Relaxed surfaces of TaSiAs (P4/nmm)

Miller indices refer to the conventional cell with roughly a = 3.5 Å, c = 7.8 Å. A slab's termination, or an adsorbate's site, needn't be the most stable one. Unless it was free, the lattice is the bulk crystal's, which may come from another functional.

A (001) slab (4 As, 4 Si and 4 Ta atoms), relaxed in RPBE:
12
Lattice="3.5339 0 0 0 3.5339 0 0 0 29.047" pbc="T T F"
As 2.65 2.65 7.421
Ta 0.883 0.883 8.539
Si 2.65 0.883 10.54
Si 0.883 2.65 10.54
Ta 2.65 2.65 12.571
As 0.883 0.883 13.664
As 2.65 2.65 15.383
Ta 0.883 0.883 16.476
Si 2.65 0.883 18.507
Si 0.883 2.65 18.507
Ta 2.65 2.65 20.508
As 0.883 0.883 21.626

A (001) slab with H added as an adsorbate (16 As, 1 H, 16 Si and 16 Ta atoms), relaxed in RPBE with the first 24 atoms held:
49
Lattice="7.0678 0 0 0 7.0678 0 0 0 29.047" pbc="T T F"
As 2.65 2.65 6.171
As 6.184 2.65 6.171
As 2.65 6.184 6.171
As 6.184 6.184 6.171
Ta 0.883 0.883 7.289
Ta 4.417 0.883 7.289
Ta 0.883 4.417 7.289
Ta 4.417 4.417 7.289
Si 2.65 0.883 9.29
Si 6.184 0.883 9.29
Si 0.883 2.65 9.29
Si 4.417 2.65 9.29
Si 2.65 4.417 9.29
Si 6.184 4.417 9.29
Si 0.883 6.184 9.29
Si 4.417 6.184 9.29
Ta 2.65 2.65 11.321
Ta 6.184 2.65 11.321
Ta 2.65 6.184 11.321
Ta 6.184 6.184 11.321
As 0.883 0.883 12.414
As 4.417 0.883 12.414
As 0.883 4.417 12.414
As 4.417 4.417 12.414
As 2.65 2.65 14.133
As 6.185 2.65 14.133
As 2.65 6.185 14.133
As 6.185 6.185 14.133
Ta 0.883 0.883 15.223
Ta 4.417 0.883 15.22
Ta 0.883 4.417 15.22
Ta 4.417 4.417 15.219
Si 4.417 2.647 17.247
Si 2.647 4.417 17.247
Si 6.188 4.417 17.247
Si 4.417 6.188 17.247
Si 2.654 0.883 17.257
Si 6.181 0.883 17.257
Si 0.883 2.654 17.257
Si 0.883 6.181 17.257
Ta 2.677 2.677 19.252
Ta 6.158 2.677 19.252
Ta 2.677 6.158 19.252
Ta 6.158 6.158 19.252
As 0.883 0.883 20.277
As 4.417 0.883 20.434
As 0.883 4.417 20.434
As 4.417 4.417 20.389
H 0.883 0.883 21.804

A (001) slab with H added as an adsorbate (16 As, 1 H, 16 Si and 16 Ta atoms), relaxed in RPBE with the first 24 atoms held:
49
Lattice="7.0678 0 0 0 7.0678 0 0 0 29.047" pbc="T T F"
As 2.65 2.65 6.171
As 6.184 2.65 6.171
As 2.65 6.184 6.171
As 6.184 6.184 6.171
Ta 0.883 0.883 7.289
Ta 4.417 0.883 7.289
Ta 0.883 4.417 7.289
Ta 4.417 4.417 7.289
Si 2.65 0.883 9.29
Si 6.184 0.883 9.29
Si 0.883 2.65 9.29
Si 4.417 2.65 9.29
Si 2.65 4.417 9.29
Si 6.184 4.417 9.29
Si 0.883 6.184 9.29
Si 4.417 6.184 9.29
Ta 2.65 2.65 11.321
Ta 6.184 2.65 11.321
Ta 2.65 6.184 11.321
Ta 6.184 6.184 11.321
As 0.883 0.883 12.414
As 4.417 0.883 12.414
As 0.883 4.417 12.414
As 4.417 4.417 12.414
As 2.65 2.65 14.131
As 6.184 2.65 14.127
As 2.65 6.184 14.127
As 6.184 6.184 14.131
Ta 0.885 0.885 15.218
Ta 4.416 0.885 15.218
Ta 0.885 4.416 15.218
Ta 4.416 4.416 15.218
Si 2.65 0.879 17.258
Si 6.184 0.884 17.256
Si 0.879 2.65 17.258
Si 4.422 2.65 17.258
Si 2.65 4.422 17.258
Si 6.184 4.417 17.256
Si 0.884 6.184 17.256
Si 4.417 6.184 17.256
Ta 6.184 6.184 19.217
Ta 2.65 2.65 19.284
Ta 6.184 2.65 19.289
Ta 2.65 6.184 19.289
As 0.869 0.869 20.388
As 4.432 0.869 20.388
As 0.869 4.432 20.388
As 4.432 4.432 20.388
H 2.65 2.65 21.095

A (001) slab with CO added as an adsorbate (16 As, 1 C, 1 O, 16 Si and 16 Ta atoms), relaxed in RPBE with the first 24 atoms held:
50
Lattice="7.0678 0 0 0 7.0678 0 0 0 29.047" pbc="T T F"
As 2.65 2.65 6.171
As 6.184 2.65 6.171
As 2.65 6.184 6.171
As 6.184 6.184 6.171
Ta 0.883 0.883 7.289
Ta 4.417 0.883 7.289
Ta 0.883 4.417 7.289
Ta 4.417 4.417 7.289
Si 2.65 0.883 9.29
Si 6.184 0.883 9.29
Si 0.883 2.65 9.29
Si 4.417 2.65 9.29
Si 2.65 4.417 9.29
Si 6.184 4.417 9.29
Si 0.883 6.184 9.29
Si 4.417 6.184 9.29
Ta 2.65 2.65 11.321
Ta 6.184 2.65 11.321
Ta 2.65 6.184 11.321
Ta 6.184 6.184 11.321
As 0.883 0.883 12.414
As 4.417 0.883 12.414
As 0.883 4.417 12.414
As 4.417 4.417 12.414
As 2.65 2.65 14.131
As 6.184 2.65 14.131
As 2.65 6.184 14.131
As 6.184 6.184 14.137
Ta 0.888 0.888 15.219
Ta 4.412 0.888 15.219
Ta 0.888 4.412 15.219
Ta 4.412 4.412 15.219
Si 6.184 0.888 17.241
Si 6.184 4.411 17.241
Si 0.888 6.184 17.241
Si 4.411 6.184 17.241
Si 2.65 0.884 17.263
Si 0.884 2.65 17.263
Si 4.416 2.65 17.263
Si 2.65 4.416 17.263
Ta 6.183 6.184 19.193
Ta 2.649 2.65 19.336
Ta 6.184 2.65 19.27
Ta 2.65 6.184 19.27
As 0.836 0.836 20.39
As 4.463 0.837 20.391
As 0.836 4.463 20.39
As 4.462 4.463 20.391
C 2.646 2.649 21.522
O 2.645 2.648 22.678
